Relaxed crystal structures

LaAl3SiC4 (I4/m), relaxed in r2SCAN:
{"group": "I4/m", "cell": {"a": 11.582, "c": 6.653}, "sites": [["La", "2a", 0, 0, 0], ["La", "2b", 0, 0, 0.5], ["La", "4d", 0, 0.5, 0.25], ["Si", "8h", 0.2745, 0.0796, 0], ["Al", "8h", 0.2768, 0.0841, 0.5], ["Al", "16i", 0.7708, 0.0961, 0.2498], ["C", "8h", 0.3246, -0.0799, 0], ["C", "8h", 0.3257, -0.0942, 0.5], ["C", "16i", 0.1843, 0.0816, 0.2412]]}

SrAl2Si2C4 (P4/m), relaxed in r2SCANh:
{"group": "P4/m", "cell": {"a": 8.148, "c": 3.249}, "sites": [["Sr", "1a", 0, 0, 0], ["Sr", "1d", 0.5, 0.5, 0.5], ["Si", "4j", 0.2083, 0.3597, 0], ["Al", "4k", 0.3279, 0.1267, 0.5], ["C", "4j", 0.413, 0.2362, 0], ["C", "4k", 0.1128, 0.2778, 0.5]]}

UAl4C4 (I4/m), relaxed in r2SCAN:
{"group": "I4/m", "cell": {"a": 8.168, "c": 3.263}, "sites": [["U", "2a", 0, 0, 0], ["Al", "8h", 0.18, 0.3574, 0], ["C", "8h", 0.4131, 0.2516, 0]]}

Sc2Al2C3 (R-3m), relaxed in r2SCANh:
{"group": "R-3m", "cell": {"a": 3.372, "c": 25.61}, "sites": [["Sc", "6c", 0, 0, 0.3812], ["Al", "6c", 0, 0, 0.133], ["C", "3a", 0, 0, 0], ["C", "6c", 0, 0, 0.218]]}

HfAl4C4 (P3m1), relaxed in r2SCAN:
{"group": "P3m1", "cell": {"a": 3.329, "c": 21.988}, "sites": [["Hf", "1a", 0, 0, 0], ["C", "1c", "2/3", "1/3", 0.0694], ["Al", "1b", "1/3", "2/3", 0.1013], ["C", "1b", "1/3", "2/3", 0.1927], ["Al", "1c", "2/3", "1/3", 0.1926], ["Al", "1b", "1/3", "2/3", 0.284], ["C", "1c", "2/3", "1/3", 0.3161], ["Hf", "1a", 0, 0, 0.3856], ["C", "1b", "1/3", "2/3", 0.4434], ["Al", "1c", "2/3", "1/3", 0.4896], ["C", "1c", "2/3", "1/3", 0.5761], ["Al", "1b", "1/3", "2/3", 0.6025], ["C", "1b", "1/3", "2/3", 0.6948], ["Al", "1c", "2/3", "1/3", 0.7], ["Al", "1b", "1/3", "2/3", 0.7887], ["C", "1c", "2/3", "1/3", 0.8098], ["Al", "1c", "2/3", "1/3", 0.8963], ["C", "1b", "1/3", "2/3", 0.9417]]}
